Relaxed structures: Fm-3m BaO(100) on P41212 TeO2(100)

7 cells of BaO(100) on 3 of TeO2(100), with [01-3] along [011]; the film is strained by +3.7% and −1.4% in the plane and −0.6% along its normal. The learned potential PET-MAD placed the film on the substrate, for up to three pairs of terminations. DFT then relaxed up to 6 Å on each side of the interface, with the rest of the substrate held and the rest of the film rigid, and the same atoms of each slab alone.

The interface (49 Ba, 145 O and 48 Te atoms), relaxed in r2SCAN+rVV10:
242
Lattice="4.7759 7.6001 0 -9.5518 7.6001 0 0 0 51.2" pbc="T T F"
Te -4.876 7.51 6.851
Te -0.1 7.51 6.851
Te 4.676 7.51 6.851
O -6.37 6.397 7.026
O -1.594 6.397 7.026
O 3.181 6.397 7.026
O -0.716 1.507 7.588
O -5.492 9.107 7.588
O -0.716 9.107 7.588
O -3.124 4.142 7.822
O 1.652 4.142 7.822
O -3.124 11.742 7.822
O -8.668 6.99 8.41
O -3.892 6.99 8.41
O 0.884 6.99 8.41
Te -2.534 5.553 8.807
Te 2.242 5.553 8.807
Te -2.534 13.153 8.807
Te -2.299 2.028 9.06
Te -7.075 9.628 9.06
Te -2.299 9.628 9.06
O -1.153 3.411 9.644
O -5.928 11.011 9.644
O -1.153 11.011 9.644
O -6.433 8.184 10.15
O -1.657 8.184 10.15
O 3.119 8.184 10.15
O -4.053 5.252 10.243
O 0.723 5.252 10.243
O -4.053 12.852 10.243
O 1.242 2.409 10.705
O -3.534 10.009 10.705
O 1.242 10.009 10.705
Te -4.66 3.823 11.31
Te 0.116 3.823 11.31
Te -4.66 11.423 11.31
Te -4.909 7.614 11.471
Te -0.133 7.615 11.471
Te 4.643 7.615 11.471
O -6.035 6.19 12.02
O -1.259 6.19 12.02
O 3.517 6.19 12.02
O -0.656 1.411 12.648
O -3.045 4.289 12.571
O 1.731 4.289 12.571
O -5.432 9.011 12.648
O -0.656 9.011 12.648
O -3.045 11.889 12.571
O -8.396 7.111 13.147
O -3.62 7.111 13.147
O 1.155 7.111 13.147
Te -2.497 5.7 13.694
Te 2.279 5.7 13.694
Te -2.497 13.3 13.694
Te -2.279 1.9 13.912
Te -7.055 9.5 13.912
Te -2.279 9.5 13.912
O -1.155 3.311 14.46
O -5.931 10.911 14.46
O -1.155 10.911 14.46
O -4.119 5.211 14.959
O 0.656 5.211 14.959
O -6.507 8.089 15.036
O -1.731 8.089 15.036
O 3.045 8.089 15.036
O -4.119 12.811 14.959
O 1.233 2.389 15.535
O -3.543 9.989 15.535
O 1.233 9.989 15.535
Te -4.667 3.8 16.082
Te 0.109 3.8 16.082
Te -4.667 11.4 16.082
Te -4.885 7.6 16.3
Te -0.109 7.6 16.3
Te 4.667 7.6 16.3
O -6.008 6.189 16.848
O -1.233 6.189 16.848
O 3.543 6.189 16.848
O -3.045 4.289 17.347
O 1.731 4.289 17.347
O -3.045 11.889 17.347
O -0.656 1.411 17.424
O -5.432 9.011 17.424
O -0.656 9.011 17.424
O -8.396 7.111 17.923
O -3.62 7.111 17.923
O 1.155 7.111 17.923
Te -2.497 5.7 18.47
Te 2.279 5.7 18.47
Te -2.497 13.3 18.47
Te -2.279 1.9 18.688
Te -7.055 9.5 18.688
Te -2.279 9.5 18.688
O -1.155 3.311 19.236
O -5.931 10.911 19.236
O -1.155 10.911 19.236
O -4.119 5.211 19.735
O 0.656 5.211 19.735
O -4.119 12.811 19.735
O -6.507 8.089 19.812
O -1.731 8.089 19.812
O 3.045 8.089 19.812
O 1.285 10.033 20.312
O 1.229 2.388 20.364
O -3.537 10.007 20.352
Te -4.692 3.779 20.832
Te 0.094 3.799 20.889
Te -4.69 11.418 20.872
Te -0.007 7.517 21.022
Te -4.858 7.785 21.095
Te 4.611 7.662 21.173
O 3.552 6.096 21.55
O -6.014 6.253 21.553
O -1.27 6.221 21.702
O -0.448 9.038 22.055
O 1.623 4.338 22.205
O -5.521 9.108 22.233
O -0.894 1.288 22.338
O -3.184 4.379 22.307
O -3.158 11.956 22.289
O 1.143 7.092 22.6
O -3.666 7.273 22.685
O -8.454 7.099 22.842
Te -7.113 5.82 23.094
Te 2.387 5.743 23.198
Te -2.584 5.855 23.248
O -0.729 3.451 23.798
O -0.948 10.838 23.779
Te -6.827 9.789 23.946
O -6.071 11.503 23.946
Te -2.153 2.18 23.981
Te -1.163 8.987 23.975
O -4.451 5.74 24.742
O 0.934 5.455 24.862
O 0.242 8.73 25.157
O -5.672 9.153 25.249
O -1.43 1.145 25.324
O -2.891 3.666 25.357
O 1.432 2.712 25.577
Te -3.638 10.925 25.557
Te 0.059 4.028 25.685
Te -4.765 4.147 25.685
O -2.486 9.416 25.676
O -2.424 12.356 25.73
Ba 1.728 7.114 26.892
Ba -4.383 7.666 27.055
O -3.935 10.753 27.428
O -4.675 5.049 27.472
O 0.687 4.468 27.56
Ba -0.197 1.252 27.794
Ba -6.532 10.852 27.789
Ba -0.829 9.422 27.925
Ba -2.999 13.48 28.012
O -5.516 14.009 27.991
Ba -2.179 4.593 28.069
O -2.042 7.181 28.079
O -7.058 8.333 28.144
O 1.752 9.37 28.17
O -0.219 1.391 30.538
O -1.041 10.009 30.541
O -6.412 11.066 30.517
O -2.305 4.545 30.646
Ba -5.017 5.089 30.639
Ba 3.732 6.168 30.567
Ba -3.676 10.464 30.636
O -2.924 13.097 30.616
Ba 0.47 4.08 30.652
Ba -1.665 7.24 30.657
Ba -7.022 8.363 30.688
Ba 1.836 9.332 30.656
O 1.113 6.64 30.817
O -4.369 7.784 30.805
Ba -0.259 1.284 33.377
O 0.424 3.998 33.377
Ba -2.305 4.541 33.377
O -5.034 5.084 33.377
O 3.835 6.17 33.377
Ba 1.106 6.713 33.377
O -1.623 7.255 33.377
Ba -4.352 7.798 33.377
O -7.081 8.341 33.377
O 1.788 9.427 33.377
Ba -0.941 9.97 33.377
O -3.67 10.513 33.377
Ba -6.399 11.055 33.377
Ba -2.988 13.227 33.377
O -0.259 1.284 36.12
Ba 0.424 3.998 36.12
O -2.305 4.541 36.12
Ba -5.034 5.084 36.12
Ba 3.835 6.17 36.12
O 1.106 6.713 36.12
Ba -1.623 7.255 36.12
O -4.352 7.798 36.12
Ba -7.081 8.341 36.12
Ba 1.788 9.427 36.12
O -0.941 9.97 36.12
Ba -3.67 10.513 36.12
O -6.399 11.055 36.12
O -2.988 13.227 36.12
Ba -0.259 1.284 38.862
O 0.424 3.998 38.862
Ba -2.305 4.541 38.862
O -5.034 5.084 38.862
O 3.835 6.17 38.862
Ba 1.106 6.713 38.862
O -1.623 7.255 38.862
Ba -4.352 7.798 38.862
O -7.081 8.341 38.862
O 1.788 9.427 38.862
Ba -0.941 9.97 38.862
O -3.67 10.513 38.862
Ba -6.399 11.055 38.862
Ba -2.988 13.227 38.862
Ba 0.426 4.002 41.621
Ba -5.032 5.087 41.621
Ba 3.837 6.173 41.621
Ba -1.621 7.259 41.621
Ba -7.079 8.345 41.621
Ba 1.79 9.43 41.621
Ba -3.668 10.516 41.621
O -0.272 1.284 41.681
O -2.319 4.541 41.681
O 1.092 6.712 41.681
O -4.366 7.798 41.681
O -0.955 9.97 41.681
O -6.413 11.055 41.681
O -3.002 13.227 41.681
O 0.419 3.985 44.193
O -5.039 5.07 44.193
O 3.831 6.156 44.193
O -1.628 7.242 44.193
O -7.086 8.328 44.193
O 1.784 9.413 44.193
O -3.674 10.499 44.193
Ba -0.26 1.28 44.321
Ba -2.307 4.537 44.321
Ba 1.105 6.709 44.321
Ba -4.354 7.795 44.321
Ba -0.942 9.966 44.321
Ba -6.4 11.052 44.321
Ba -2.989 13.223 44.321

The strained slab of Fm-3m BaO(100) alone (49 Ba and 49 O atoms), relaxed in r2SCAN+rVV10:
98
Lattice="4.7759 7.6001 0 -9.5518 7.6001 0 0 0 30.24" pbc="T T F"
Ba -0.276 1.265 6.927
Ba -2.317 4.526 6.927
Ba 1.089 6.695 6.928
Ba -4.361 7.786 6.926
Ba -0.952 9.96 6.928
Ba -6.409 11.046 6.928
Ba -2.995 13.221 6.927
O 0.406 3.99 7.055
O -5.057 5.065 7.055
O 3.814 6.154 7.055
O -1.643 7.239 7.055
O -7.104 8.316 7.055
O 1.772 9.417 7.055
O -3.693 10.491 7.055
O -0.268 1.278 9.549
O -0.949 9.964 9.55
O -6.407 11.051 9.549
Ba 0.41 3.994 9.627
O -2.313 4.536 9.552
Ba -5.044 5.084 9.627
Ba 3.823 6.166 9.628
O 1.097 6.707 9.551
Ba -1.635 7.253 9.627
O -4.36 7.792 9.551
Ba -7.092 8.339 9.626
Ba 1.776 9.424 9.627
Ba -3.68 10.511 9.626
O -2.995 13.223 9.551
Ba -0.262 1.283 12.384
O 0.42 3.998 12.384
Ba -2.309 4.54 12.384
O -5.038 5.083 12.384
O 3.831 6.169 12.384
Ba 1.102 6.712 12.384
O -1.627 7.255 12.384
Ba -4.356 7.798 12.384
O -7.085 8.341 12.384
O 1.784 9.426 12.384
Ba -0.945 9.969 12.384
O -3.674 10.512 12.384
Ba -6.403 11.055 12.384
Ba -2.991 13.226 12.384
O -0.262 1.283 15.127
Ba 0.42 3.998 15.127
O -2.309 4.54 15.127
Ba -5.038 5.083 15.127
Ba 3.831 6.169 15.127
O 1.102 6.712 15.127
Ba -1.627 7.255 15.127
O -4.356 7.798 15.127
Ba -7.085 8.341 15.127
Ba 1.784 9.426 15.127
O -0.945 9.969 15.127
Ba -3.674 10.512 15.127
O -6.403 11.055 15.127
O -2.991 13.226 15.127
Ba -0.262 1.283 17.869
O 0.42 3.998 17.869
Ba -2.309 4.54 17.869
O -5.038 5.083 17.869
O 3.831 6.169 17.869
Ba 1.102 6.712 17.869
O -1.627 7.255 17.869
Ba -4.356 7.798 17.869
O -7.085 8.341 17.869
O 1.784 9.426 17.869
Ba -0.945 9.969 17.869
O -3.674 10.512 17.869
Ba -6.403 11.055 17.869
Ba -2.991 13.226 17.869
Ba 0.422 4.001 20.628
Ba -5.036 5.087 20.628
Ba 3.833 6.173 20.628
Ba -1.625 7.258 20.628
Ba -7.083 8.344 20.628
Ba 1.786 9.43 20.628
Ba -3.672 10.515 20.628
O -0.276 1.283 20.688
O -2.323 4.54 20.688
O 1.088 6.712 20.688
O -4.37 7.798 20.688
O -0.959 9.969 20.688
O -6.417 11.055 20.688
O -3.005 13.226 20.688
O 0.415 3.984 23.2
O -5.043 5.07 23.2
O 3.827 6.156 23.2
O -1.631 7.241 23.2
O -7.09 8.327 23.2
O 1.78 9.413 23.2
O -3.678 10.498 23.2
Ba -0.264 1.28 23.328
Ba -2.311 4.537 23.328
Ba 1.101 6.708 23.328
Ba -4.357 7.794 23.328
Ba -0.946 9.966 23.328
Ba -6.404 11.051 23.328
Ba -2.993 13.223 23.328
